Relaxed point defects in LaMo2SbO9 (C2/c)

Each is one defect in a periodic cell, named by the atoms that it adds and removes. Nearby atoms may have rearranged, and its site needn't be the most stable one. Unless it was free, the lattice is the bulk crystal's, which may come from another functional.

Ni in place of one Sb atom (La4Mo8NiO36Sb3, charge -3, atomic moments summing to 1.9 μB), loosely relaxed in r2SCAN:
52
Lattice="-6.608 -7.3176 0.0087 -6.608 7.3176 0.0087 6.0609 0 -9.2061" pbc="T T T"
O -2.28 -4.721 -9.172
Mo -5.263 1.546 -9.015
O 1.331 4.895 -9.043
Sb 1.137 0.137 -8.904
O -3.489 1.404 -8.656
O -2.079 4.243 -8.514
O 4.198 -0.179 -8.383
O -0.87 0.834 -8.313
O -6.339 1.27 -7.641
O 0.89 -1.208 -7.419
Mo -5.104 -2.791 -7.33
La -2.126 -5.62 -6.954
O -3.547 -3.496 -7.013
O -4.482 3.444 -6.999
La -2.077 2.471 -6.862
O 0.277 3.371 -6.854
O -0.633 -3.523 -6.602
Mo 0.908 -2.748 -6.445
O -5.274 -1.267 -6.381
O 2.123 1.209 -6.24
O -3.266 0.67 -5.893
O -8.617 -0.328 -5.497
O -0.65 1.324 -5.122
O -2.094 4.196 -5.088
Sb -4.97 0.251 -5.024
Mo 1.113 1.477 -4.807
O -5.387 4.941 -4.759
O -1.827 -4.97 -4.469
Mo -8.318 -1.576 -4.318
Ni -2.309 0.546 -4.178
O -5.058 -4.298 -4.044
O -6.591 -1.335 -3.927
O -3.919 -0.727 -3.71
O 1.468 0.206 -3.676
O -9.374 -1.279 -2.93
Mo -8.096 2.693 -2.784
O -6.51 3.41 -2.647
O -1.815 1.249 -2.496
La -5.015 -2.461 -2.397
O -7.378 -3.358 -2.318
La -5.074 5.433 -2.285
O -2.655 -3.466 -2.16
O -3.602 3.449 -2.031
O -8.105 1.14 -1.819
Mo -1.98 2.814 -1.714
O -0.676 -1.323 -1.582
O -6.224 -0.793 -0.924
O -11.531 0.231 -0.921
O -5.11 -4.266 -0.629
O -3.737 -1.362 -0.613
Mo -1.859 -1.623 -0.289
Sb -8.094 -0.185 -0.317

Ni in place of one Sb atom (La4Mo8NiO36Sb3, charge -2, atomic moments summing to 1 μB), loosely relaxed in r2SCAN:
52
Lattice="-6.608 -7.3176 0.0087 -6.608 7.3176 0.0087 6.0609 0 -9.2061" pbc="T T T"
O -2.3 -4.817 -9.171
Mo -5.263 1.562 -9.009
O 1.291 4.93 -9.043
Sb 1.025 0.171 -8.874
O -3.479 1.395 -8.658
O -2.11 4.252 -8.584
O 4.4 -0.254 -8.321
O -0.868 0.837 -8.316
O -6.344 1.312 -7.637
O 0.926 -1.225 -7.451
Mo -5.127 -2.768 -7.334
O -3.562 -3.474 -7.039
O -4.468 3.446 -6.971
La -2.109 -5.52 -6.897
O 0.25 3.387 -6.875
La -2.1 2.469 -6.824
O -0.626 -3.5 -6.554
Mo 0.928 -2.739 -6.429
O -5.296 -1.257 -6.376
O 2.107 1.216 -6.272
O -3.264 0.668 -5.892
O -8.643 -0.286 -5.494
O -0.663 1.316 -5.112
O -2.113 4.23 -5.097
Sb -4.98 0.258 -5.019
Mo 1.106 1.478 -4.82
O -5.353 4.978 -4.757
O -1.822 -4.994 -4.453
Mo -8.337 -1.543 -4.326
Ni -2.337 0.551 -4.196
O -5.07 -4.288 -4.075
O -6.608 -1.327 -3.935
O -3.918 -0.719 -3.715
O 1.481 0.22 -3.68
O -9.361 -1.256 -2.909
Mo -8.084 2.7 -2.782
O -6.513 3.432 -2.655
O -1.85 1.223 -2.525
La -5.038 -2.478 -2.43
O -7.379 -3.396 -2.303
La -5.043 5.452 -2.283
O -2.672 -3.489 -2.197
O -3.604 3.456 -2.009
O -8.067 1.156 -1.812
Mo -1.992 2.779 -1.715
O -0.726 -1.394 -1.544
O -6.234 -0.81 -0.917
O -11.561 0.253 -0.919
O -3.645 -1.354 -0.673
O -5.083 -4.238 -0.613
Sb -8.127 -0.178 -0.332
Mo -1.881 -1.565 -0.239

Ni in place of one Sb atom (La4Mo8NiO36Sb3, atomic moments summing to 1 μB), loosely relaxed in r2SCAN:
52
Lattice="-6.608 -7.3176 0.0087 -6.608 7.3176 0.0087 6.0609 0 -9.2061" pbc="T T T"
Mo -5.269 1.521 -8.978
O 1.272 4.879 -9.043
Sb 1.015 0.172 -8.853
O -2.063 4.272 -8.658
O -3.502 1.349 -8.57
O 4.406 -0.238 -8.325
O -0.882 0.83 -8.302
O -6.348 1.262 -7.605
O 0.926 -1.242 -7.453
Mo -5.088 -2.804 -7.35
O -3.541 -3.56 -7.13
La -2.091 -5.546 -6.871
La -2.066 2.573 -6.945
O -4.438 3.449 -6.94
O 0.283 3.384 -6.823
O -0.613 -3.533 -6.562
Mo 0.93 -2.747 -6.423
O -5.126 -1.267 -6.38
O 2.047 1.202 -6.175
O -3.28 0.76 -5.742
O -8.514 -0.336 -5.491
O -0.826 1.299 -5.111
O -2.025 4.21 -5.078
Sb -5.177 0.206 -5.028
Mo 0.997 1.484 -4.788
O -5.379 4.996 -4.749
O -1.79 -5.036 -4.447
Mo -8.237 -1.576 -4.311
Ni -2.37 0.524 -4.266
O -5.16 -4.301 -4.044
O -6.443 -1.303 -3.946
O -3.839 -0.448 -3.704
O 1.35 0.249 -3.638
O -9.318 -1.277 -2.954
Mo -8.088 2.701 -2.776
O -1.872 1.157 -2.653
O -6.519 3.435 -2.633
O -2.693 -3.467 -2.254
O -7.407 -3.393 -2.342
La -5.033 -2.539 -2.314
La -5.06 5.452 -2.295
O -3.567 3.428 -2.034
O -8.099 1.178 -1.776
Mo -1.985 2.744 -1.78
O -0.731 -1.322 -1.592
O -6.23 -0.819 -0.91
O -11.542 0.212 -0.887
O -3.629 -1.33 -0.696
O -5.097 -4.279 -0.596
Mo -1.863 -1.524 -0.272
Sb -8.127 -0.194 -0.33
O -8.323 -4.896 -0.08

Co in place of one Sb atom (CoLa4Mo8O36Sb3, atomic moments summing to 1.9 μB), loosely relaxed in r2SCAN:
52
Lattice="-6.608 -7.3176 0.0087 -6.608 7.3176 0.0087 6.0609 0 -9.2061" pbc="T T T"
Mo -5.27 1.509 -8.972
O 1.22 4.866 -9.032
Sb 1.016 0.181 -8.857
O -2.06 4.258 -8.691
O -3.499 1.349 -8.594
O 4.419 -0.254 -8.321
O -0.881 0.844 -8.32
O -6.317 1.243 -7.571
O 0.902 -1.221 -7.447
Mo -5.097 -2.812 -7.346
O -3.553 -3.581 -7.158
La -2.072 2.583 -6.959
O -4.439 3.479 -6.986
La -2.083 -5.561 -6.867
O 0.279 3.39 -6.781
O -0.612 -3.539 -6.572
Mo 0.925 -2.741 -6.435
O -5.084 -1.263 -6.388
O 2.055 1.2 -6.167
O -3.341 0.88 -5.738
O -8.485 -0.355 -5.487
Sb -5.187 0.22 -5.061
O -0.839 1.243 -5.128
O -2.029 4.192 -5.066
Mo 0.989 1.464 -4.79
O -5.37 4.977 -4.757
O -1.786 -5.038 -4.454
Mo -8.226 -1.595 -4.301
Co -2.397 0.582 -4.265
O -5.195 -4.325 -4.031
O -6.432 -1.337 -3.947
O -3.802 -0.419 -3.739
O 1.358 0.23 -3.646
O -9.313 -1.278 -2.95
Mo -8.091 2.7 -2.783
O -1.848 1.195 -2.627
O -6.523 3.434 -2.634
O -2.705 -3.472 -2.27
O -7.41 -3.361 -2.318
La -5.045 -2.555 -2.3
La -5.055 5.437 -2.293
O -3.563 3.433 -1.965
O -8.102 1.175 -1.788
Mo -1.968 2.76 -1.74
O -0.733 -1.317 -1.606
O -6.223 -0.81 -0.919
O -11.555 0.199 -0.877
O -3.627 -1.325 -0.701
O -5.112 -4.293 -0.59
Mo -1.859 -1.526 -0.283
Sb -8.124 -0.194 -0.339
O -8.27 -4.898 -0.048

Co in place of one Sb atom (CoLa4Mo8O36Sb3, charge +2), loosely relaxed in r2SCAN:
52
Lattice="-6.608 -7.3176 0.0087 -6.608 7.3176 0.0087 6.0609 0 -9.2061" pbc="T T T"
O 0.982 4.768 -9.131
Sb 1.034 0.177 -8.802
O -2.015 4.342 -8.655
Mo -5.236 1.458 -8.553
O -3.466 1.301 -8.487
O 4.559 -0.131 -8.394
O -0.867 0.81 -8.289
O -3.664 -3.898 -7.604
Mo -5.092 -2.931 -7.529
O 0.927 -1.273 -7.443
La -2.034 2.644 -6.957
O -4.459 3.402 -6.98
La -2.153 -5.598 -6.82
O -6.026 0.97 -6.767
O -0.646 -3.609 -6.687
O 0.278 3.458 -6.722
O -4.605 -1.378 -6.641
Mo 0.885 -2.803 -6.463
O 2.102 1.22 -6.026
O -8.674 -0.476 -5.626
O -3.51 1.242 -5.428
Sb -5.039 -0.042 -5.337
O -0.825 1.192 -5.198
O -2.06 4.176 -5.006
O -5.485 4.928 -4.778
Mo 0.961 1.472 -4.712
Mo -8.277 -1.569 -4.357
O -8.286 2.148 -4.44
O -6.382 -1.024 -4.251
Co -2.356 0.483 -4.305
O -5.312 -4.284 -3.974
O -3.751 -0.643 -3.928
O 1.27 0.288 -3.493
O -9.376 -1.181 -3.064
O -1.924 1.369 -2.86
Mo -8.094 2.627 -2.767
O -6.563 3.42 -2.569
O -7.397 -3.076 -2.486
O -2.779 -3.594 -2.321
La -4.983 -2.529 -2.294
La -5.135 5.436 -2.34
Mo -1.89 2.933 -1.895
O -3.49 3.597 -1.891
O -0.785 -1.295 -1.696
O -8.088 1.128 -1.742
O -6.156 -0.829 -0.912
O -3.57 -1.309 -0.687
O -11.695 0.16 -0.376
O -8.031 -4.857 -0.299
O -5.125 -4.439 -0.255
Mo -1.803 -1.459 -0.281
Sb -8.041 -0.267 -0.332

Co in place of one Sb atom (CoLa4Mo8O36Sb3, charge +4), loosely relaxed in r2SCAN:
52
Lattice="-6.608 -7.3176 0.0087 -6.608 7.3176 0.0087 6.0609 0 -9.2061" pbc="T T T"
O 0.957 4.685 -9.139
Mo -5.172 1.353 -8.624
O -3.373 1.37 -8.593
O -2.066 4.611 -8.486
Sb 0.944 -0.055 -8.367
O 5.276 -0.017 -8.267
O -0.75 0.92 -8.3
O -3.623 -3.856 -7.567
Mo -5.115 -2.991 -7.533
O 0.492 -1.511 -7.224
O -4.442 3.365 -7.064
La -2.076 2.721 -6.955
La -2.05 -5.493 -6.855
O -5.927 0.968 -6.824
O 1.738 0.953 -6.84
O 0.287 3.307 -6.762
O -4.693 -1.456 -6.605
Mo 0.988 -2.977 -6.225
O -0.469 -3.893 -6.049
O -9.038 -0.296 -5.687
O -3.484 1.178 -5.492
Sb -5.051 -0.047 -5.364
O -0.892 1.246 -5.159
Mo 0.91 1.407 -5.112
O -2.014 4.344 -5.095
O -4.965 4.812 -4.69
Mo -8.401 -1.36 -4.487
O -2.174 -5.107 -4.374
O -6.526 -0.883 -4.352
O -5.18 -4.459 -4.311
Co -2.415 0.42 -4.309
O 1.338 0.169 -4.024
O -3.864 -0.648 -3.9
O -9.309 -1.129 -3.02
O -6.856 3.754 -2.935
O -2.089 1.245 -2.81
Mo -8.281 2.784 -2.8
O -7.297 -3.346 -2.41
La -5.096 -2.557 -2.384
La -5.114 5.459 -2.318
O -2.978 -3.541 -2.116
O -3.496 3.627 -1.956
Mo -1.963 2.82 -1.873
O -7.829 1.327 -1.784
O -0.844 -1.179 -1.578
O -5.994 -0.804 -0.773
Sb -7.975 -0.103 -0.454
O -11.491 0.061 -0.516
O -8.239 -5.003 -0.247
O -5.245 -4.571 -0.218
Mo -1.648 -1.145 -0.046
O -3.448 -0.525 -0.028

Co in place of one Sb atom (CoLa4Mo8O36Sb3, charge -2, atomic moments summing to 2 μB), loosely relaxed in r2SCAN:
52
Lattice="-6.608 -7.3176 0.0087 -6.608 7.3176 0.0087 6.0609 0 -9.2061" pbc="T T T"
O -2.313 -4.845 -9.175
Mo -5.262 1.565 -8.992
O 1.279 4.945 -9.05
Sb 1.024 0.168 -8.873
O -3.477 1.391 -8.655
O -2.102 4.247 -8.593
O 4.411 -0.259 -8.323
O -0.872 0.827 -8.31
O -6.332 1.307 -7.613
O 0.946 -1.227 -7.449
Mo -5.131 -2.776 -7.347
O -3.552 -3.457 -7.062
La -2.096 -5.523 -6.884
O -4.457 3.44 -6.939
O 0.266 3.353 -6.901
La -2.084 2.465 -6.819
O -0.623 -3.492 -6.567
Mo 0.931 -2.737 -6.424
O -5.33 -1.274 -6.374
O 2.163 1.215 -6.297
O -3.269 0.656 -5.892
O -8.63 -0.291 -5.5
O -0.607 1.267 -5.168
O -2.095 4.217 -5.09
Sb -4.97 0.218 -4.996
Mo 1.147 1.473 -4.851
O -5.38 4.992 -4.75
O -1.814 -4.99 -4.448
Mo -8.34 -1.545 -4.324
Co -2.272 0.465 -4.215
O -5.079 -4.276 -4.106
O -6.626 -1.327 -3.9
O -3.926 -0.857 -3.76
O 1.515 0.233 -3.686
O -9.377 -1.259 -2.917
Mo -8.078 2.696 -2.773
O -6.517 3.445 -2.644
O -1.88 1.256 -2.55
La -5.048 -2.505 -2.426
O -7.392 -3.387 -2.265
La -5.057 5.476 -2.286
O -2.68 -3.514 -2.179
O -3.615 3.493 -2.006
O -8.044 1.146 -1.813
Mo -2.019 2.795 -1.701
O -0.752 -1.374 -1.571
O -6.23 -0.824 -0.908
O -11.582 0.269 -0.913
O -3.643 -1.348 -0.672
O -5.084 -4.227 -0.574
Sb -8.12 -0.189 -0.334
Mo -1.881 -1.567 -0.241

Co in place of one Sb atom (CoLa4Mo8O36Sb3, charge -1, atomic moments summing to 2.9 μB), loosely relaxed in r2SCAN:
52
Lattice="-6.608 -7.3176 0.0087 -6.608 7.3176 0.0087 6.0609 0 -9.2061" pbc="T T T"
O -2.267 -4.835 -9.19
Mo -5.263 1.531 -8.984
O 1.262 4.885 -9.04
Sb 1.022 0.183 -8.875
O -3.485 1.353 -8.618
O -2.063 4.264 -8.638
O 4.428 -0.242 -8.35
O -0.876 0.839 -8.335
O -6.327 1.298 -7.594
O 0.896 -1.197 -7.446
Mo -5.106 -2.774 -7.336
O -3.553 -3.514 -7.084
O -4.447 3.505 -7.031
La -2.083 -5.546 -6.872
La -2.089 2.521 -6.888
O 0.265 3.416 -6.807
O -0.611 -3.512 -6.559
Mo 0.933 -2.725 -6.443
O -5.162 -1.209 -6.425
O 2.132 1.21 -6.229
O -3.394 0.979 -5.678
O -8.579 -0.35 -5.508
O -0.681 1.169 -5.178
O -2.104 4.171 -5.063
Sb -5.107 0.223 -5.003
Mo 1.083 1.443 -4.819
O -5.34 4.981 -4.766
O -1.815 -5.019 -4.456
Mo -8.31 -1.595 -4.321
Co -2.321 0.429 -4.185
O -5.169 -4.315 -4.067
O -6.558 -1.393 -3.953
O -3.879 -0.716 -3.775
O 1.485 0.221 -3.662
O -9.348 -1.273 -2.926
Mo -8.084 2.693 -2.786
O -6.515 3.428 -2.656
O -1.845 1.251 -2.565
La -5.033 -2.519 -2.389
O -7.407 -3.351 -2.267
La -5.051 5.448 -2.288
O -2.683 -3.492 -2.227
O -3.593 3.456 -1.972
O -8.081 1.156 -1.809
Mo -1.989 2.798 -1.699
O -0.747 -1.357 -1.612
O -6.218 -0.803 -0.935
O -11.575 0.213 -0.879
O -3.633 -1.348 -0.682
O -5.087 -4.281 -0.615
Sb -8.12 -0.198 -0.351
Mo -1.864 -1.546 -0.272

Co in place of one Sb atom (CoLa4Mo8O36Sb3, charge +1, atomic moments summing to 2.8 μB), loosely relaxed in r2SCAN:
52
Lattice="-6.608 -7.3176 0.0087 -6.608 7.3176 0.0087 6.0609 0 -9.2061" pbc="T T T"
O 1.194 4.849 -9.035
Mo -5.283 1.475 -8.895
Sb 1.004 0.187 -8.845
O -2.02 4.302 -8.718
O -3.503 1.354 -8.598
O 4.439 -0.205 -8.351
O -0.892 0.851 -8.323
Mo -5.071 -2.846 -7.371
O 0.887 -1.208 -7.432
O -6.248 1.164 -7.417
O -3.549 -3.659 -7.253
La -2.059 2.644 -7.025
O -4.427 3.502 -7.019
La -2.069 -5.576 -6.853
O 0.295 3.396 -6.76
O -0.602 -3.559 -6.587
Mo 0.926 -2.742 -6.441
O -4.93 -1.298 -6.385
O 2.055 1.201 -6.114
O -3.401 1.021 -5.701
O -8.403 -0.404 -5.487
O -0.902 1.26 -5.171
Sb -5.256 0.136 -5.1
O -2.015 4.17 -5.048
Mo 0.945 1.468 -4.781
O -5.365 4.957 -4.76
O -1.732 -5.084 -4.458
Mo -8.197 -1.632 -4.279
Co -2.459 0.684 -4.291
O -5.25 -4.333 -4.002
O -6.353 -1.324 -3.962
O -3.782 -0.299 -3.719
O 1.264 0.235 -3.624
O -9.328 -1.276 -2.983
Mo -8.091 2.678 -2.78
O -1.8 1.221 -2.706
O -6.541 3.442 -2.607
O -7.459 -3.273 -2.381
O -2.742 -3.521 -2.291
La -5.086 5.44 -2.309
La -5.06 -2.617 -2.219
O -3.565 3.408 -1.937
O -8.089 1.154 -1.789
Mo -1.954 2.793 -1.773
O -0.756 -1.281 -1.651
O -6.224 -0.831 -0.899
O -11.592 0.171 -0.793
O -3.619 -1.319 -0.711
O -5.187 -4.342 -0.513
Mo -1.848 -1.485 -0.304
Sb -8.122 -0.208 -0.337
O -8.194 -4.887 -0.112

Co in place of one Sb atom (CoLa4Mo8O36Sb3, charge +3, atomic moments summing to 4.7 μB), loosely relaxed in r2SCAN:
52
Lattice="-6.608 -7.3176 0.0087 -6.608 7.3176 0.0087 6.0609 0 -9.2061" pbc="T T T"
O 0.968 4.878 -9.076
Sb 0.932 0.231 -8.824
Mo -5.343 1.455 -8.843
O -2.008 4.481 -8.778
O 4.402 -0.028 -8.533
O -3.599 1.28 -8.438
O -0.962 0.864 -8.322
Mo -5.207 -2.795 -7.434
O 0.965 -1.167 -7.411
O -6.377 1.172 -7.358
O -3.619 -3.476 -7.347
La -2.074 2.701 -7.089
La -2.169 -5.382 -6.914
O -4.43 3.482 -6.884
O 0.284 3.309 -6.785
O -0.632 -3.48 -6.706
O -5.209 -1.236 -6.484
Mo 0.899 -2.706 -6.436
O 2.152 1.242 -6.079
O -7.897 -0.317 -5.558
Sb -5.926 0.213 -5.371
O -0.878 1.316 -5.326
O -2.012 4.294 -5.143
Mo 0.891 1.585 -4.913
O -5.554 5.003 -4.734
O -2.226 -1.228 -4.571
O -8.188 2.229 -4.488
Mo -8.128 -1.644 -4.23
O -5.358 -4.263 -4.051
O -3.32 -1.008 -3.962
O -6.293 -1.251 -3.869
O 0.871 0.284 -3.649
Co -1.108 0.141 -3.542
O -9.45 -1.092 -3.264
Mo -8.108 2.672 -2.789
O -1.965 1.514 -2.675
O -7.613 -2.972 -2.516
O -6.618 3.507 -2.481
O -2.825 -3.579 -2.377
La -5.147 5.469 -2.334
La -5.105 -2.635 -2.196
O -0.933 -1.092 -1.96
O -8.139 1.154 -1.778
Mo -2.032 3.042 -1.763
O -3.663 3.614 -1.826
O -3.633 -1.283 -0.755
O -6.251 -0.859 -0.849
O -11.667 0.187 -0.774
O -5.157 -4.354 -0.462
Mo -1.882 -1.352 -0.415
Sb -8.139 -0.234 -0.352
O -8.14 -4.581 -0.127

K in place of one La atom (KLa3Mo8O36Sb4, charge -2), loosely relaxed in r2SCAN:
52
Lattice="-6.608 -7.3176 0.0087 -6.608 7.3176 0.0087 6.0609 0 -9.2061" pbc="T T T"
O 1.037 5.017 -9.096
Mo -5.199 1.582 -8.922
Sb 1.073 0.163 -8.82
O -1.963 4.088 -8.848
O -3.406 1.392 -8.621
O 4.556 -0.504 -8.379
O -0.84 0.786 -8.235
O -6.09 1.248 -7.48
O -3.566 -3.301 -7.394
Mo -5.159 -2.694 -7.433
O 0.901 -1.254 -7.449
O -4.335 3.481 -6.996
K -2.052 -5.523 -6.906
La -2.035 2.577 -6.917
O 0.309 3.41 -6.838
O -5.199 -1.194 -6.396
Mo 1.111 -2.687 -6.332
O 1.999 1.163 -6.285
O -0.412 -3.43 -6.157
O -3.28 0.77 -5.613
O -8.679 -0.546 -5.482
O -0.703 1.353 -5.228
Sb -5.188 0.188 -4.98
Mo 1.082 1.582 -4.88
O -2.079 4.049 -4.941
O -4.945 5.15 -4.748
O -1.941 -5.101 -4.28
Mo -8.328 -1.665 -4.253
Sb -2.094 -0.192 -4.333
O -5.058 -4.173 -4.165
O -6.547 -1.333 -3.939
O -3.975 -0.83 -3.742
O 1.33 0.364 -3.658
O -2.197 1.209 -2.937
O -9.333 -1.232 -2.843
O -6.533 3.579 -2.846
Mo -8.079 2.768 -2.733
O -7.477 -3.423 -2.374
La -5.097 -2.577 -2.303
La -5.088 5.586 -2.313
O -2.702 -3.395 -2.183
O -3.706 3.522 -2.017
Mo -2.144 2.742 -1.936
O -0.834 -1.252 -1.769
O -7.903 1.28 -1.681
O -6.196 -0.801 -0.903
O -11.55 0.306 -0.868
O -3.649 -1.364 -0.642
O -5.141 -4.202 -0.476
Mo -1.851 -1.663 -0.366
Sb -8.077 -0.159 -0.329
O -1.864 2.256 -0.329

K in place of one La atom (KLa3Mo8O36Sb4), loosely relaxed in r2SCAN:
52
Lattice="-6.608 -7.3176 0.0087 -6.608 7.3176 0.0087 6.0609 0 -9.2061" pbc="T T T"
O 1.019 5.072 -9.087
Mo -5.124 1.655 -9.033
O -3.303 1.506 -8.777
O -1.884 4.219 -8.772
Sb 0.883 -0.238 -8.367
O -0.768 0.826 -8.291
O -1.572 6.84 -8.113
O -5.934 1.225 -7.58
O -3.509 -3.221 -7.462
Mo -5.141 -2.731 -7.462
O 0.312 -1.609 -7.159
O -4.242 3.547 -7.081
O 1.778 0.834 -6.976
K -1.979 -5.438 -6.925
La -2.019 2.622 -6.927
O 0.431 3.227 -6.917
O -5.297 -1.312 -6.342
Mo 1.142 -2.948 -6.134
O -0.044 -4.071 -5.703
O -3.279 0.684 -5.673
O -8.785 -0.358 -5.369
O -0.678 1.353 -5.282
Mo 1.087 1.517 -5.273
O -2.031 4.175 -5.064
Sb -5.218 0.17 -5.034
O -4.747 4.998 -4.673
O -5.037 -4.337 -4.441
Mo -8.386 -1.573 -4.253
Sb -2.173 -0.252 -4.311
O -2.207 -4.794 -4.225
O 1.468 0.286 -4.144
O -6.613 -1.279 -3.892
O -4.025 -0.892 -3.763
O -2.338 1.259 -3.052
O -6.735 3.879 -2.886
O -9.35 -1.236 -2.781
Mo -8.201 2.955 -2.696
O -7.486 -3.498 -2.398
La -5.184 -2.643 -2.392
La -5.093 5.624 -2.287
O -2.83 -3.297 -1.98
Mo -2.2 2.711 -1.949
O -3.731 3.557 -1.948
O -7.757 1.376 -1.816
O -0.905 -1.074 -1.595
O -11.469 0.436 -1.052
O -6.085 -0.827 -0.805
O -5.164 -4.111 -0.47
Sb -8.069 -0.036 -0.492
O -1.908 2.111 -0.379
Mo -1.727 -1.459 -0.087
O -3.594 -1 -0.022

K in place of one La atom (KLa3Mo8O36Sb4, charge -1, atomic moments summing to 0.8 μB), loosely relaxed in r2SCAN:
52
Lattice="-6.608 -7.3176 0.0087 -6.608 7.3176 0.0087 6.0609 0 -9.2061" pbc="T T T"
O 1.034 5.063 -9.097
Mo -5.162 1.605 -8.965
O -1.9 4.099 -8.85
O -3.352 1.429 -8.697
Sb 1.05 0.051 -8.584
O 4.754 -0.535 -8.266
O -0.798 0.839 -8.241
O -6.013 1.224 -7.514
O -3.549 -3.266 -7.423
Mo -5.156 -2.697 -7.447
O 0.636 -1.382 -7.342
O -4.292 3.495 -7.04
K -2.023 -5.507 -6.912
La -2.033 2.611 -6.902
O 0.343 3.353 -6.881
O 1.873 1.023 -6.663
O -5.249 -1.241 -6.358
Mo 1.122 -2.792 -6.257
O -0.296 -3.674 -5.963
O -3.275 0.722 -5.639
O -8.706 -0.459 -5.397
O -0.685 1.356 -5.253
Mo 1.099 1.545 -5.095
Sb -5.19 0.18 -4.989
O -2.054 4.102 -4.949
O -4.842 5.081 -4.727
O -5.045 -4.255 -4.316
Sb -2.116 -0.23 -4.326
O -2.109 -4.98 -4.247
Mo -8.343 -1.622 -4.216
O -6.565 -1.329 -3.884
O 1.42 0.33 -3.908
O -3.982 -0.861 -3.742
O -2.243 1.233 -3.006
O -6.64 3.714 -2.916
O -9.324 -1.223 -2.773
Mo -8.147 2.859 -2.727
O -7.475 -3.478 -2.295
La -5.122 -2.584 -2.294
La -5.09 5.61 -2.317
O -2.762 -3.328 -2.084
O -3.737 3.536 -2.039
Mo -2.196 2.716 -1.936
O -0.858 -1.184 -1.718
O -7.821 1.336 -1.743
O -11.531 0.37 -0.954
O -6.131 -0.754 -0.863
O -5.147 -4.164 -0.455
O -3.63 -1.263 -0.387
Sb -8.034 -0.081 -0.395
Mo -1.784 -1.619 -0.269
O -2.017 2.135 -0.34

K in place of one La atom (KLa3Mo8O36Sb4, charge +1, atomic moments summing to 0.8 μB), loosely relaxed in r2SCAN:
52
Lattice="-6.608 -7.3176 0.0087 -6.608 7.3176 0.0087 6.0609 0 -9.2061" pbc="T T T"
O 1.258 4.898 -9.074
O -2.05 4.407 -8.99
Sb 1.011 0.112 -8.788
Mo -5.316 1.669 -8.719
O 4.299 -0.175 -8.364
O -0.861 0.498 -8.192
O -3.587 0.758 -7.909
O -6.736 1.345 -7.803
O 1.056 -1.528 -7.611
Mo -5.071 -2.738 -7.36
O -3.441 -3.291 -7.069
O -4.703 3.009 -7.078
K -1.964 2.786 -6.973
La -2.282 -5.473 -6.802
O 0.524 3.301 -6.812
O -3.432 0.48 -6.618
Mo 0.947 -2.923 -6.453
O -0.684 -3.499 -6.387
O -5.427 -1.202 -6.407
O 2.065 1.122 -6.181
O -8.582 -0.308 -5.601
O -0.804 1.208 -5.123
Sb -5.254 0.159 -4.993
Mo 0.982 1.507 -4.836
O -1.997 4.326 -4.827
O -5.173 4.874 -4.845
Mo -8.282 -1.403 -4.287
O -8.25 2.053 -4.233
O -5.186 -4.274 -4.098
O -3.719 -0.609 -4.036
O -6.455 -1.131 -3.89
Sb -1.693 -0.313 -3.9
O 1.225 0.28 -3.619
O -9.329 -1.042 -2.901
O -2.064 1.215 -2.701
Mo -8.075 2.742 -2.644
O -2.694 -3.325 -2.482
O -6.517 3.51 -2.547
La -5.043 -2.574 -2.362
La -5.007 5.532 -2.255
O -7.356 -3.438 -2.151
O -3.569 3.592 -2.108
O -0.778 -1.014 -1.841
Mo -2.071 2.794 -1.765
O -8.238 1.43 -1.359
O -6.152 -0.763 -1.058
O -3.62 -1.223 -0.893
O -11.277 0.377 -0.665
O -4.965 -4.221 -0.503
Mo -1.88 -1.361 -0.416
Sb -8.007 -0.328 -0.391
O -8.614 -4.868 -0.057

Sr in place of one La atom (La3Mo8O36Sb4Sr, charge +1), loosely relaxed in r2SCAN:
52
Lattice="-6.608 -7.3176 0.0087 -6.608 7.3176 0.0087 6.0609 0 -9.2061" pbc="T T T"
Mo -5.187 1.608 -9.019
O 1.207 5.029 -9.022
O -1.942 4.232 -8.737
O -3.387 1.42 -8.642
Sb 0.89 -0.151 -8.429
O -0.79 0.866 -8.272
O 4.779 -0.417 -8.164
O -6.177 1.237 -7.647
Mo -5.072 -2.773 -7.372
O -3.489 -3.44 -7.255
O 0.409 -1.51 -7.177
O 1.836 0.927 -7.058
O -4.363 3.456 -7.061
Sr -1.981 -5.521 -6.923
La -2.064 2.633 -6.886
O 0.373 3.284 -6.883
O -5.161 -1.299 -6.31
Mo 1.044 -2.948 -6.179
O -0.31 -3.949 -5.908
O -3.245 0.757 -5.569
O -8.679 -0.198 -5.375
O -0.684 1.373 -5.252
Mo 1.089 1.525 -5.294
O -2.051 4.307 -5.128
Sb -5.161 0.179 -4.98
O -4.89 4.884 -4.66
O -5.017 -4.361 -4.447
O -2.218 -4.824 -4.252
Mo -8.353 -1.483 -4.282
Sb -2.112 -0.216 -4.25
O 1.502 0.255 -4.228
O -6.586 -1.27 -3.879
O -3.987 -0.834 -3.691
O -2.209 1.222 -2.894
O -6.703 3.756 -2.865
O -9.361 -1.228 -2.842
Mo -8.229 2.941 -2.708
O -7.438 -3.5 -2.367
La -5.151 -2.562 -2.326
La -5.062 5.549 -2.264
O -2.78 -3.208 -2.004
Mo -2.111 2.716 -1.851
O -3.652 3.534 -1.92
O -7.92 1.388 -1.76
O -0.839 -1.139 -1.578
O -11.463 0.386 -1.042
O -6.147 -0.769 -0.816
O -5.114 -4.157 -0.518
Sb -8.121 -0.031 -0.419
O -8.416 -5.102 -0.219
Mo -1.804 -1.499 -0.157
O -3.681 -1.025 -0.194
